Relaxed structures from a DFT study of these cases:
- MoOCl4 adsorbed on a full inhibitor layer of butylphosphonic acid (bound by BuPO3H2 → PC4H10O3* + ½ H2; 5.6 per nm²) on bare TiN(100)
- the reaction MoOCl4 → MoOCl3* + Cl* at a full inhibitor layer of butylphosphonic acid (bound by BuPO3H2 → PC4H10O3* + ½ H2; 5.6 per nm²) on bare TiN(100)
- the reaction [C4H9O3P]H* + MoOCl4 → [C4H9O3P]MoOCl3* + HCl at a full inhibitor layer of butylphosphonic acid (bound by BuPO3H2 → PC4H10O3* + ½ H2; 5.6 per nm²) on bare TiN(100)
- MoOCl4 adsorbed on a full inhibitor layer of butylphosphonic acid (bound by BuPO3H2 → PC4H10O3* + ½ H2; 5.6 per nm²), less one molecule per cell, on bare TiN(100)
- the reaction MoOCl4 → MoOCl3* + Cl* at a full inhibitor layer of butylphosphonic acid (bound by BuPO3H2 → PC4H10O3* + ½ H2; 5.6 per nm²), less one molecule per cell, on bare TiN(100)
- the reaction [C4H9O3P]H* + MoOCl4 → [C4H9O3P]MoOCl3* + HCl at a full inhibitor layer of butylphosphonic acid (bound by BuPO3H2 → PC4H10O3* + ½ H2; 5.6 per nm²), less one molecule per cell, on bare TiN(100)

They can include metastable forms and reference structures, such as a clean host or a free molecule. Learned potentials proposed many of the starting structures, and made any amorphous part.

A slab (C36Cl4H90MoN80O28P9Ti80), relaxed in r2SCAN+rVV10 with the first 80 atoms held:
328
Lattice="13.3585 0 0 0 13.3585 0 0 0 30" pbc="T T F"
N 0 0 6
N 6.679 0 6
Ti 4.676 0.668 6
Ti 11.355 0.668 6
N 2.672 1.336 6
N 9.351 1.336 6
Ti 0.668 2.004 6
Ti 7.347 2.004 6
N 5.343 2.672 6
N 12.023 2.672 6
Ti 3.34 3.34 6
Ti 10.019 3.34 6
N 1.336 4.008 6
N 8.015 4.008 6
Ti 6.011 4.676 6
Ti 12.691 4.676 6
N 4.008 5.343 6
N 10.687 5.343 6
Ti 2.004 6.011 6
Ti 8.683 6.011 6
N 0 6.679 6
N 6.679 6.679 6
Ti 4.676 7.347 6
Ti 11.355 7.347 6
N 2.672 8.015 6
N 9.351 8.015 6
Ti 0.668 8.683 6
Ti 7.347 8.683 6
N 5.343 9.351 6
N 12.023 9.351 6
Ti 3.34 10.019 6
Ti 10.019 10.019 6
N 1.336 10.687 6
N 8.015 10.687 6
Ti 6.011 11.355 6
Ti 12.691 11.355 6
N 4.008 12.023 6
N 10.687 12.023 6
Ti 2.004 12.691 6
Ti 8.683 12.691 6
Ti 0 0 8.112
Ti 6.679 0 8.112
N 4.676 0.668 8.112
N 11.355 0.668 8.112
Ti 2.672 1.336 8.112
Ti 9.351 1.336 8.112
N 0.668 2.004 8.112
N 7.347 2.004 8.112
Ti 5.343 2.672 8.112
Ti 12.023 2.672 8.112
N 3.34 3.34 8.112
N 10.019 3.34 8.112
Ti 1.336 4.008 8.112
Ti 8.015 4.008 8.112
N 6.011 4.676 8.112
N 12.691 4.676 8.112
Ti 4.008 5.343 8.112
Ti 10.687 5.343 8.112
N 2.004 6.011 8.112
N 8.683 6.011 8.112
Ti 0 6.679 8.112
Ti 6.679 6.679 8.112
N 4.676 7.347 8.112
N 11.355 7.347 8.112
Ti 2.672 8.015 8.112
Ti 9.351 8.015 8.112
N 0.668 8.683 8.112
N 7.347 8.683 8.112
Ti 5.343 9.351 8.112
Ti 12.023 9.351 8.112
N 3.34 10.019 8.112
N 10.019 10.019 8.112
Ti 1.336 10.687 8.112
Ti 8.015 10.687 8.112
N 6.011 11.355 8.112
N 12.691 11.355 8.112
Ti 4.008 12.023 8.112
Ti 10.687 12.023 8.112
N 2.004 12.691 8.112
N 8.683 12.691 8.112
Ti 4.674 0.671 10.231
Ti 11.354 0.66 10.224
Ti 0.667 2.009 10.228
Ti 7.347 2.004 10.225
Ti 3.344 3.339 10.226
Ti 10.02 3.339 10.222
Ti 6.01 4.68 10.228
Ti 12.694 4.672 10.22
N 10.689 5.342 10.247
Ti 1.999 6.017 10.235
Ti 8.677 5.987 10.205
Ti 4.678 7.342 10.226
Ti 11.373 7.343 10.222
N 9.35 8.015 10.238
Ti 0.672 8.68 10.224
Ti 7.327 8.699 10.208
Ti 3.343 10.021 10.23
Ti 10.022 10.037 10.215
Ti 6.014 11.353 10.22
Ti 12.692 11.357 10.227
Ti 2.005 12.687 10.222
Ti 8.679 12.692 10.226
N 0.002 0.002 10.258
N 6.677 0.001 10.26
N 2.671 1.336 10.259
N 9.352 1.335 10.26
N 5.345 2.673 10.263
N 12.022 2.669 10.259
N 1.339 4.01 10.259
N 8.012 4 10.257
N 4.006 5.345 10.262
N 0.003 6.678 10.26
N 6.683 6.682 10.258
N 2.675 8.016 10.263
N 5.336 9.352 10.258
N 12.023 9.352 10.252
N 1.336 10.685 10.258
N 8.016 10.69 10.258
N 4.009 12.024 10.263
N 10.686 12.025 10.257
Ti 9.344 8.011 12.221
N 11.36 0.649 12.286
N 4.666 0.685 12.309
N 0.657 2.022 12.301
N 7.351 1.983 12.286
N 3.348 3.324 12.283
N 10.009 3.352 12.293
N 6.012 4.703 12.308
N 12.694 4.66 12.282
N 1.991 6.031 12.312
N 8.704 5.998 12.262
N 4.694 7.331 12.293
N 11.329 7.366 12.299
N 0.672 8.664 12.286
N 7.353 8.713 12.266
N 3.332 10.034 12.302
N 10.021 9.991 12.28
N 6.019 11.333 12.276
N 12.683 11.37 12.302
N 2.01 12.671 12.284
N 8.675 12.705 12.297
Ti 13.353 0 12.367
Ti 2.676 1.336 12.386
Ti 9.352 1.34 12.374
Ti 5.344 2.678 12.383
Ti 12.028 2.674 12.391
Ti 1.334 4.013 12.37
Ti 8.019 4.012 12.396
Ti 10.668 5.344 12.359
Ti 4.025 5.35 12.396
Ti 6.703 6.692 12.373
Ti 13.345 6.682 12.4
Ti 2.67 8.018 12.378
Ti 5.356 9.352 12.401
Ti 12.022 9.354 12.352
Ti 1.342 10.686 12.385
Ti 8.009 10.668 12.418
Ti 3.999 12.019 12.38
Ti 10.687 12.014 12.397
Ti 6.684 13.355 12.39
O 2.475 1.207 14.342
O 11.829 2.557 14.349
O 7.847 3.861 14.347
O 3.819 5.213 14.347
O 10.501 11.847 14.349
O 6.486 13.202 14.34
O 0.192 0.094 14.435
O 9.557 1.427 14.43
O 5.545 2.803 14.447
O 1.531 4.091 14.426
O 10.803 5.412 14.392
O 13.064 6.597 14.36
O 2.891 8.117 14.444
O 5.167 9.248 14.357
O 12.225 9.462 14.416
O 1.168 10.548 14.358
O 8.217 10.724 14.391
O 4.201 12.079 14.443
Cl 7.341 7.074 14.685
P 1.296 0.824 15.227
H 4.913 1.592 15.245
P 10.652 2.16 15.235
P 2.628 4.833 15.22
P 11.83 6.237 15.187
H 11.497 8.349 15.188
P 13.331 10.17 15.223
P 9.295 11.443 15.205
P 5.297 12.833 15.223
H 8.915 0.194 15.266
H 0.88 2.92 15.287
P 6.682 3.477 15.254
H 10.114 4.235 15.313
H 2.229 6.935 15.263
P 4.022 8.795 15.253
H 12.916 12.265 15.29
H 3.553 10.859 15.398
H 6.555 5.598 15.583
O 11.124 7.547 15.674
O 4.726 0.797 15.829
O 2.035 6.139 15.843
O 0.738 2.129 15.886
O 10.086 3.447 15.92
O 12.775 11.473 15.887
O 8.752 12.763 15.855
O 6.17 4.763 15.983
H 4.78 6.762 16.017
O 3.462 10.065 15.993
H 7.318 1.417 16.235
H 11.321 0.158 16.285
H 3.317 2.854 16.291
H 12.587 4.336 16.317
H 0.596 8.15 16.272
H 9.86 9.423 16.302
H 1.97 12.188 16.293
H 5.994 10.884 16.378
C 4.618 7.708 16.536
C 11.189 1.186 16.632
C 7.194 2.436 16.608
C 3.171 3.883 16.63
C 12.395 5.364 16.64
C 0.457 9.176 16.623
C 9.783 10.466 16.616
C 1.832 13.217 16.633
C 5.84 11.928 16.666
H 0.019 5.807 16.831
H 5.619 8.076 16.786
H 2.824 0.255 16.861
H 12.181 1.579 16.864
H 8.182 2.816 16.873
H 4.162 4.285 16.86
H 1.448 9.553 16.896
H 10.791 10.819 16.852
H 6.831 12.345 16.857
H 5.286 2.162 17.615
H 1.282 3.584 17.649
H 2.725 7.568 17.637
H 11.926 8.769 17.609
H 9.316 0.839 17.661
H 7.953 10.051 17.693
H 13.309 12.906 17.664
H 10.598 4.916 17.778
C 3.798 7.489 17.823
C 12.888 9.229 17.84
H 4.025 11.553 17.79
C 10.307 1.236 17.881
C 6.302 2.478 17.852
C 2.289 3.935 17.877
C 11.574 5.381 17.931
C 8.895 10.583 17.859
C 4.981 12.061 17.928
C 0.954 13.269 17.885
Cl 8.049 7.074 18.02
H 8.644 11.632 18.042
H 3.975 6.456 18.137
H 12.689 10.273 18.104
H 4.759 13.118 18.108
H 0.853 0.95 18.217
H 10.172 2.275 18.2
H 6.244 3.505 18.218
H 2.198 4.972 18.214
H 11.396 6.417 18.24
H 6.941 0.557 18.554
H 3.014 2.058 18.632
H 1.734 11.413 18.634
H 12.535 3.61 18.665
H 0.444 7.506 18.746
H 3.924 9.438 18.71
H 11.123 12.768 18.659
C 6.869 1.579 18.942
H 9.917 8.996 18.882
H 5.994 10.457 18.932
C 10.928 0.43 19.015
C 2.881 3.086 18.996
C 12.359 4.637 19.011
C 4.191 8.408 18.968
C 0.172 8.531 19.029
C 1.556 12.43 19.007
H 13.349 5.096 19.093
H 5.281 8.382 19.078
C 9.595 10.02 19.091
C 5.693 11.484 19.147
H 7.887 1.896 19.164
H 3.884 3.455 19.231
H 11.906 0.854 19.265
H 1.114 9.043 19.25
H 10.508 10.599 19.271
H 6.622 12.037 19.315
H 2.54 12.832 19.266
O 8.615 4.108 19.388
Mo 8.172 5.659 19.81
H 5.013 1.306 20.036
H 13.064 11.939 20.03
H 9.09 13.275 20.042
H 1.033 2.672 20.061
Cl 5.916 5.462 20.133
H 11.715 7.985 20.093
C 6.048 1.602 20.222
H 2.466 8.014 20.241
H 7.837 9.414 20.205
C 10.055 0.38 20.26
C 2.029 3.079 20.256
C 3.554 8.006 20.293
C 12.656 8.509 20.274
C 8.725 10.036 20.338
H 3.92 10.959 20.288
C 0.684 12.372 20.252
H 10.793 4.016 20.382
C 11.71 4.605 20.384
C 4.85 11.516 20.414
H 9.857 1.385 20.641
H 6.031 2.607 20.649
H 1.9 4.092 20.646
H 3.861 6.999 20.575
H 12.408 9.522 20.599
H 8.392 11.049 20.577
H 0.516 0.012 20.663
H 11.466 5.611 20.733
H 4.588 12.538 20.692
H 6.461 0.924 20.971
H 2.49 2.477 21.042
H 1.149 11.765 21.031
H 12.384 4.163 21.121
H 13.161 8.008 21.102
H 3.856 8.678 21.099
H 10.531 13.163 21.056
H 9.269 9.65 21.202
H 5.391 11.072 21.253
Cl 8.861 6.635 21.755

A slab (C36Cl4H90MoN80O28P9Ti80), relaxed in r2SCAN+rVV10 with the first 80 atoms held:
328
Lattice="13.3585 0 0 0 13.3585 0 0 0 30" pbc="T T F"
N 0 0 6
N 6.679 0 6
Ti 4.676 0.668 6
Ti 11.355 0.668 6
N 2.672 1.336 6
N 9.351 1.336 6
Ti 0.668 2.004 6
Ti 7.347 2.004 6
N 5.343 2.672 6
N 12.023 2.672 6
Ti 3.34 3.34 6
Ti 10.019 3.34 6
N 1.336 4.008 6
N 8.015 4.008 6
Ti 6.011 4.676 6
Ti 12.691 4.676 6
N 4.008 5.343 6
N 10.687 5.343 6
Ti 2.004 6.011 6
Ti 8.683 6.011 6
N 0 6.679 6
N 6.679 6.679 6
Ti 4.676 7.347 6
Ti 11.355 7.347 6
N 2.672 8.015 6
N 9.351 8.015 6
Ti 0.668 8.683 6
Ti 7.347 8.683 6
N 5.343 9.351 6
N 12.023 9.351 6
Ti 3.34 10.019 6
Ti 10.019 10.019 6
N 1.336 10.687 6
N 8.015 10.687 6
Ti 6.011 11.355 6
Ti 12.691 11.355 6
N 4.008 12.023 6
N 10.687 12.023 6
Ti 2.004 12.691 6
Ti 8.683 12.691 6
Ti 0 0 8.112
Ti 6.679 0 8.112
N 4.676 0.668 8.112
N 11.355 0.668 8.112
Ti 2.672 1.336 8.112
Ti 9.351 1.336 8.112
N 0.668 2.004 8.112
N 7.347 2.004 8.112
Ti 5.343 2.672 8.112
Ti 12.023 2.672 8.112
N 3.34 3.34 8.112
N 10.019 3.34 8.112
Ti 1.336 4.008 8.112
Ti 8.015 4.008 8.112
N 6.011 4.676 8.112
N 12.691 4.676 8.112
Ti 4.008 5.343 8.112
Ti 10.687 5.343 8.112
N 2.004 6.011 8.112
N 8.683 6.011 8.112
Ti 0 6.679 8.112
Ti 6.679 6.679 8.112
N 4.676 7.347 8.112
N 11.355 7.347 8.112
Ti 2.672 8.015 8.112
Ti 9.351 8.015 8.112
N 0.668 8.683 8.112
N 7.347 8.683 8.112
Ti 5.343 9.351 8.112
Ti 12.023 9.351 8.112
N 3.34 10.019 8.112
N 10.019 10.019 8.112
Ti 1.336 10.687 8.112
Ti 8.015 10.687 8.112
N 6.011 11.355 8.112
N 12.691 11.355 8.112
Ti 4.008 12.023 8.112
Ti 10.687 12.023 8.112
N 2.004 12.691 8.112
N 8.683 12.691 8.112
Ti 4.673 0.674 10.23
Ti 11.354 0.661 10.225
Ti 0.666 2.009 10.23
Ti 7.347 2.006 10.227
Ti 3.343 3.339 10.227
Ti 10.018 3.339 10.225
Ti 6.01 4.68 10.232
Ti 12.693 4.669 10.221
N 10.688 5.342 10.248
Ti 2.001 6.016 10.235
Ti 8.676 5.986 10.21
Ti 4.68 7.34 10.227
Ti 11.373 7.342 10.222
N 9.351 8.014 10.237
Ti 0.673 8.682 10.223
Ti 7.328 8.696 10.208
Ti 3.342 10.021 10.23
Ti 10.024 10.037 10.214
Ti 6.015 11.354 10.217
Ti 12.692 11.358 10.226
Ti 2.003 12.688 10.222
Ti 8.679 12.694 10.224
N 0.001 0.002 10.259
N 6.677 0.002 10.258
N 2.67 1.337 10.26
N 9.351 1.336 10.262
N 5.345 2.674 10.264
N 12.02 2.669 10.261
N 1.339 4.01 10.261
N 8.011 4.001 10.261
N 4.007 5.344 10.264
N 0.004 6.677 10.257
N 6.684 6.681 10.26
N 2.676 8.016 10.262
N 5.337 9.352 10.254
N 12.024 9.351 10.251
N 1.337 10.686 10.259
N 8.017 10.69 10.255
N 4.009 12.025 10.259
N 10.686 12.026 10.256
Ti 9.346 8.012 12.219
N 11.358 0.648 12.285
N 4.665 0.687 12.306
N 0.655 2.022 12.304
N 7.35 1.984 12.288
N 3.345 3.325 12.287
N 10.005 3.351 12.298
N 6.01 4.702 12.312
N 12.695 4.658 12.28
N 1.994 6.032 12.311
N 8.703 6 12.274
N 4.695 7.332 12.291
N 11.332 7.365 12.3
N 0.675 8.665 12.286
N 7.357 8.71 12.269
Ti 12.022 9.353 12.348
N 3.332 10.036 12.304
N 10.023 9.992 12.278
N 6.021 11.336 12.273
N 12.682 11.37 12.299
N 2.008 12.672 12.284
N 8.674 12.704 12.295
Ti 13.352 -0.001 12.37
Ti 2.673 1.337 12.389
Ti 9.348 1.337 12.379
Ti 5.341 2.675 12.384
Ti 12.026 2.671 12.395
Ti 1.334 4.015 12.374
Ti 8.014 4.01 12.407
Ti 10.669 5.343 12.358
Ti 4.024 5.35 12.402
Ti 6.705 6.694 12.376
Ti 13.351 6.683 12.388
Ti 2.674 8.019 12.375
Ti 5.361 9.354 12.388
Ti 1.34 10.686 12.387
Ti 8.011 10.67 12.408
Ti 3.999 12.023 12.368
Ti 10.688 12.014 12.391
Ti 6.685 13.356 12.386
O 2.467 1.206 14.346
O 13.095 6.584 14.348
O 5.19 9.262 14.345
O 10.505 11.86 14.349
O 6.49 13.217 14.343
O 0.182 0.092 14.439
O 9.542 1.403 14.437
O 11.815 2.54 14.353
O 7.824 3.854 14.362
O 1.525 4.109 14.437
O 3.817 5.213 14.356
O 10.826 5.397 14.386
O 2.92 8.107 14.442
O 12.224 9.451 14.413
O 1.145 10.564 14.36
O 8.225 10.722 14.375
O 4.2 12.103 14.423
O 5.528 2.789 14.451
Cl 7.308 7.07 14.723
P 1.286 0.822 15.23
P 10.635 2.143 15.236
P 2.627 4.842 15.232
P 11.865 6.214 15.173
H 11.541 8.319 15.164
P 4.029 8.837 15.232
P 13.317 10.171 15.229
P 9.31 11.421 15.197
P 5.297 12.843 15.217
H 8.886 0.152 15.319
H 4.895 1.594 15.261
H 0.877 2.922 15.292
P 6.653 3.475 15.265
H 10.105 4.221 15.306
H 2.257 6.947 15.28
H 3.56 10.913 15.303
H 12.87 12.254 15.312
H 6.487 5.6 15.567
O 11.165 7.525 15.667
O 4.722 0.793 15.844
O 0.73 2.13 15.888
O 10.064 3.434 15.911
O 2.06 6.156 15.867
O 3.437 10.123 15.905
O 12.739 11.459 15.904
O 8.758 12.713 15.902
O 6.123 4.761 15.978
H 10.296 9.517 16.151
H 11.296 0.149 16.314
H 7.315 1.436 16.284
H 3.273 2.853 16.326
H 12.592 4.303 16.308
H 4.706 6.831 16.278
H 0.6 8.149 16.251
H 6.025 10.88 16.287
H 1.954 12.186 16.296
C 11.168 1.183 16.646
C 7.157 2.455 16.643
C 12.41 5.336 16.624
C 4.597 7.862 16.621
C 0.465 9.171 16.618
C 9.766 10.374 16.561
C 5.837 11.9 16.632
C 1.82 13.216 16.637
C 3.145 3.888 16.65
H 7.946 9.258 16.735
H 5.61 8.222 16.833
H 2.814 0.248 16.865
H 12.162 1.574 16.874
H 8.133 2.863 16.915
H 4.141 4.274 16.884
H 0.031 5.766 16.85
H 1.46 9.546 16.871
H 6.814 12.335 16.855
H 10.477 10.944 17.165
C 8.569 9.885 17.38
H 5.262 2.083 17.641
H 10.521 4.99 17.632
H 2.707 7.613 17.638
H 11.938 8.802 17.633
H 9.296 0.846 17.686
H 1.246 3.618 17.664
H 7.964 10.741 17.685
H 3.973 11.533 17.678
H 13.295 12.916 17.67
C 10.286 1.252 17.895
C 6.247 2.484 17.877
C 2.253 3.972 17.891
C 11.515 5.378 17.858
C 3.723 7.936 17.875
C 12.93 9.198 17.862
C 4.965 11.935 17.887
C 0.943 13.271 17.89
H 0.852 0.951 18.226
H 10.146 2.298 18.188
H 6.111 3.519 18.199
H 2.163 5.018 18.204
H 11.379 6.414 18.183
H 3.653 8.975 18.214
H 12.793 10.233 18.192
H 4.831 12.973 18.208
H 9.652 8.3 18.367
H 12.373 3.555 18.601
H 4.409 6.042 18.638
H 0.396 7.365 18.614
C 8.973 9.117 18.637
H 1.695 11.402 18.634
H 7.054 0.657 18.68
H 2.99 2.118 18.686
H 5.797 10.112 18.673
H 11.112 12.808 18.714
Cl 7.991 5.422 18.763
C 10.911 0.475 19.048
C 6.857 1.682 19.021
C 2.832 3.147 19.034
C 12.143 4.559 18.98
C 4.264 7.066 19.004
C 0.2 8.38 18.984
H 8.081 8.636 19.049
C 5.594 11.131 19.023
C 1.54 12.423 19.007
H 1.181 8.802 19.226
H 11.889 0.91 19.286
H 7.833 2.108 19.275
H 3.824 3.533 19.291
H 13.103 5.003 19.263
H 5.26 7.413 19.299
H 6.568 11.564 19.277
H 2.535 12.805 19.255
H 10.528 10.466 19.366
C 9.594 10.009 19.704
H 10.332 3.906 19.929
H 2.343 6.688 19.937
H 11.721 7.883 20.033
H 8.91 10.819 19.972
H 5.006 1.206 20.052
H 0.965 2.715 20.056
H 3.751 10.626 20.051
H 13.051 11.962 20.053
H 9.076 13.337 20.088
C 11.251 4.436 20.203
C 3.335 7.059 20.21
C 12.704 8.313 20.24
C 10.042 0.445 20.296
C 5.981 1.657 20.264
C 1.95 3.138 20.274
C 4.722 11.078 20.27
C 0.68 12.383 20.262
H 5.804 2.667 20.64
H 11.013 5.427 20.606
H 3.207 8.068 20.613
H 9.815 9.447 20.611
H 0.53 0.028 20.669
H 9.845 1.451 20.673
H 1.798 4.152 20.654
H 12.541 9.308 20.66
H 4.538 12.079 20.666
H 11.717 3.868 21.01
Mo 8.347 5.128 21.018
H 3.724 6.428 21.007
H 13.18 7.702 21.01
H 1.145 11.775 21.04
H 6.45 1.086 21.067
H 2.4 2.549 21.075
H 5.194 10.488 21.057
H 10.521 13.234 21.095
O 8.521 3.58 21.599
Cl 6.194 5.573 21.643
Cl 9.295 6.877 22.161

A slab (C36H90N80O27P9Ti80), relaxed in r2SCAN+rVV10 with the first 80 atoms held:
322
Lattice="13.3585 0 0 0 13.3585 0 0 0 30" pbc="T T F"
N 0 0 6
N 6.679 0 6
Ti 4.676 0.668 6
Ti 11.355 0.668 6
N 2.672 1.336 6
N 9.351 1.336 6
Ti 0.668 2.004 6
Ti 7.347 2.004 6
N 5.343 2.672 6
N 12.023 2.672 6
Ti 3.34 3.34 6
Ti 10.019 3.34 6
N 1.336 4.008 6
N 8.015 4.008 6
Ti 6.011 4.676 6
Ti 12.691 4.676 6
N 4.008 5.343 6
N 10.687 5.343 6
Ti 2.004 6.011 6
Ti 8.683 6.011 6
N 0 6.679 6
N 6.679 6.679 6
Ti 4.676 7.347 6
Ti 11.355 7.347 6
N 2.672 8.015 6
N 9.351 8.015 6
Ti 0.668 8.683 6
Ti 7.347 8.683 6
N 5.343 9.351 6
N 12.023 9.351 6
Ti 3.34 10.019 6
Ti 10.019 10.019 6
N 1.336 10.687 6
N 8.015 10.687 6
Ti 6.011 11.355 6
Ti 12.691 11.355 6
N 4.008 12.023 6
N 10.687 12.023 6
Ti 2.004 12.691 6
Ti 8.683 12.691 6
Ti 0 0 8.112
Ti 6.679 0 8.112
N 4.676 0.668 8.112
N 11.355 0.668 8.112
Ti 2.672 1.336 8.112
Ti 9.351 1.336 8.112
N 0.668 2.004 8.112
N 7.347 2.004 8.112
Ti 5.343 2.672 8.112
Ti 12.023 2.672 8.112
N 3.34 3.34 8.112
N 10.019 3.34 8.112
Ti 1.336 4.008 8.112
Ti 8.015 4.008 8.112
N 6.011 4.676 8.112
N 12.691 4.676 8.112
Ti 4.008 5.343 8.112
Ti 10.687 5.343 8.112
N 2.004 6.011 8.112
N 8.683 6.011 8.112
Ti 0 6.679 8.112
Ti 6.679 6.679 8.112
N 4.676 7.347 8.112
N 11.355 7.347 8.112
Ti 2.672 8.015 8.112
Ti 9.351 8.015 8.112
N 0.668 8.683 8.112
N 7.347 8.683 8.112
Ti 5.343 9.351 8.112
Ti 12.023 9.351 8.112
N 3.34 10.019 8.112
N 10.019 10.019 8.112
Ti 1.336 10.687 8.112
Ti 8.015 10.687 8.112
N 6.011 11.355 8.112
N 12.691 11.355 8.112
Ti 4.008 12.023 8.112
Ti 10.687 12.023 8.112
N 2.004 12.691 8.112
N 8.683 12.691 8.112
Ti 4.675 0.674 10.235
Ti 11.354 0.662 10.225
Ti 0.666 2.008 10.232
Ti 7.352 2.005 10.226
Ti 3.337 3.335 10.226
Ti 10.019 3.339 10.224
N 8.012 4.003 10.25
Ti 5.999 4.658 10.223
Ti 12.685 4.672 10.225
N 10.689 5.344 10.246
Ti 1.995 6.015 10.238
Ti 8.693 5.985 10.211
N 6.679 6.68 10.232
Ti 11.376 7.346 10.22
Ti 4.656 7.35 10.217
N 9.352 8.015 10.233
Ti 0.679 8.683 10.227
Ti 7.335 8.712 10.215
N 12.028 9.353 10.249
Ti 3.349 10.023 10.239
Ti 10.027 10.038 10.213
Ti 6.015 11.353 10.224
Ti 12.695 11.359 10.228
Ti 2.007 12.688 10.227
Ti 8.678 12.687 10.23
N 0.003 0.002 10.259
N 6.679 0.001 10.26
N 2.67 1.335 10.26
N 9.351 1.333 10.261
N 5.343 2.668 10.257
N 12.021 2.669 10.26
N 1.334 4.01 10.258
N 4.002 5.343 10.25
N 0.003 6.679 10.26
N 2.671 8.018 10.262
N 5.341 9.351 10.254
N 1.341 10.687 10.26
N 8.018 10.69 10.26
N 4.012 12.025 10.263
N 10.688 12.027 10.256
Ti 6.683 6.679 12.209
Ti 9.346 8.012 12.209
N 11.36 0.65 12.287
N 4.669 0.687 12.312
N 0.655 2.021 12.308
N 7.353 1.992 12.292
N 3.342 3.328 12.296
N 10.007 3.353 12.295
N 6.002 4.7 12.306
N 12.69 4.661 12.288
Ti 3.999 5.342 12.34
Ti 10.666 5.346 12.347
N 1.995 6.03 12.326
N 8.674 6.027 12.331
N 4.691 7.326 12.288
N 11.333 7.367 12.3
N 0.677 8.668 12.291
N 7.361 8.667 12.339
Ti 12.029 9.358 12.34
N 3.345 10.033 12.327
N 10.028 9.992 12.278
N 6.025 11.335 12.288
N 12.687 11.37 12.303
N 2.013 12.675 12.291
N 8.677 12.704 12.305
Ti 6.69 0 12.381
Ti 13.356 0 12.366
Ti 2.676 1.34 12.384
Ti 9.346 1.341 12.371
Ti 5.349 2.682 12.361
Ti 12.023 2.672 12.386
Ti 1.327 4.016 12.359
Ti 8.019 4.021 12.371
Ti 13.352 6.684 12.385
Ti 2.685 8.019 12.37
Ti 5.369 9.342 12.377
Ti 1.348 10.687 12.381
Ti 8.014 10.668 12.403
Ti 4.011 12.024 12.371
Ti 10.69 12.019 12.383
O 2.474 1.22 14.363
O 9.535 1.416 14.447
O 11.825 2.533 14.361
O 7.867 3.936 14.354
O 3.808 5.211 14.413
O 10.805 5.398 14.402
O 13.076 6.593 14.371
O 5.27 9.174 14.374
O 12.236 9.463 14.421
O 1.167 10.568 14.37
O 8.245 10.713 14.399
O 10.522 11.874 14.359
O 6.513 13.248 14.358
O 0.188 0.088 14.454
O 5.561 2.824 14.456
O 1.495 4.133 14.456
O 2.95 8.103 14.48
O 4.22 12.139 14.464
H 11.522 8.361 15.128
P 1.293 0.822 15.232
P 10.641 2.141 15.233
P 6.644 3.634 15.196
H 5.149 5.152 15.162
P 11.827 6.249 15.166
P 4.071 8.835 15.242
P 13.338 10.172 15.229
P 9.324 11.439 15.196
P 5.326 12.885 15.235
H 8.878 0.167 15.311
H 4.954 1.638 15.295
H 0.83 2.91 15.308
H 10.153 4.221 15.302
P 2.57 4.868 15.256
H 2.27 6.988 15.296
H 3.643 10.939 15.297
H 12.888 12.25 15.332
O 11.099 7.57 15.608
O 6.007 4.995 15.67
O 4.779 0.844 15.887
O 0.728 2.122 15.912
O 10.09 3.438 15.92
O 2.033 6.196 15.88
O 3.506 10.14 15.897
O 12.762 11.453 15.926
O 8.762 12.73 15.9
H 0.623 8.139 16.225
H 10.367 9.579 16.188
H 11.292 0.142 16.311
H 4.839 6.871 16.321
H 6.054 10.92 16.309
H 1.979 12.191 16.299
H 7.397 1.761 16.356
H 3.207 2.886 16.377
H 12.493 4.375 16.412
C 11.16 1.173 16.646
C 4.661 7.894 16.65
C 0.503 9.156 16.605
C 9.794 10.415 16.581
C 1.835 13.219 16.642
C 7.169 2.783 16.681
C 3.068 3.923 16.693
C 12.306 5.421 16.677
H 7.979 9.285 16.693
C 5.867 11.941 16.654
H 1.505 9.526 16.842
H 2.825 0.261 16.874
H 12.151 1.562 16.893
H 8.126 3.236 16.946
H 5.652 8.317 16.856
H 6.844 12.374 16.88
H 4.055 4.31 16.963
H 13.271 5.853 16.953
H 10.469 11.012 17.198
C 8.596 9.886 17.368
H 10.319 5.208 17.52
H 9.259 0.861 17.638
H 5.249 2.39 17.614
H 1.138 3.672 17.651
H 2.805 7.547 17.698
H 12.002 8.76 17.651
H 7.979 10.724 17.7
H 4.006 11.547 17.694
H 13.307 12.898 17.662
C 11.317 5.524 17.836
C 10.254 1.238 17.877
C 6.234 2.772 17.887
C 2.142 4.014 17.908
C 3.81 7.914 17.917
C 12.992 9.173 17.864
C 4.988 11.973 17.904
C 0.95 13.263 17.89
H 11.23 6.57 18.145
H 0.843 0.941 18.227
H 10.135 2.28 18.19
H 2.053 5.06 18.221
H 12.839 10.207 18.193
H 4.827 13.013 18.208
H 6.094 3.797 18.251
H 9.668 8.261 18.29
H 3.702 8.945 18.272
H 6.968 0.891 18.604
H 4.555 6.031 18.63
H 0.494 7.355 18.623
C 8.987 9.064 18.593
H 1.71 11.4 18.639
H 2.84 2.151 18.716
H 11.939 3.649 18.676
H 5.844 10.18 18.73
H 11.01 12.755 18.682
C 10.833 0.423 19.027
C 6.808 1.902 19
C 11.761 4.675 19.021
C 4.427 7.05 19.013
C 0.291 8.372 18.983
H 8.089 8.572 18.982
C 1.544 12.42 19.012
C 2.675 3.178 19.066
C 5.627 11.204 19.058
H 5.436 7.416 19.238
H 1.271 8.81 19.206
H 11.817 0.824 19.294
H 7.801 2.275 19.274
H 6.596 11.656 19.301
H 2.534 12.81 19.27
H 3.659 3.557 19.362
H 12.727 5.043 19.387
H 10.554 10.357 19.383
C 9.612 9.904 19.7
H 9.786 4.261 19.809
H 4.942 1.418 19.996
H 0.762 2.76 19.999
H 8.939 10.715 19.993
H 13.047 11.947 20.034
H 8.957 13.334 20.016
H 2.585 6.635 20.078
H 11.841 7.855 20.061
H 3.792 10.691 20.095
C 5.926 1.83 20.237
C 10.743 4.668 20.151
C 9.935 0.401 20.255
C 1.741 3.167 20.267
C 3.587 7.023 20.282
C 12.816 8.309 20.253
C 4.754 11.166 20.304
C 0.67 12.373 20.257
H 10.555 5.68 20.519
H 9.77 1.41 20.64
H 1.581 4.179 20.649
H 9.823 9.307 20.589
H 0.508 0.017 20.662
H 5.769 2.822 20.669
H 3.47 8.027 20.698
H 12.638 9.309 20.657
H 4.549 12.175 20.672
H 6.374 1.199 21.007
H 11.081 4.064 20.996
H 13.314 7.719 21.026
H 1.128 11.766 21.041
H 2.145 2.563 21.082
H 4.039 6.393 21.05
H 5.235 10.609 21.111
H 10.372 13.161 21.058
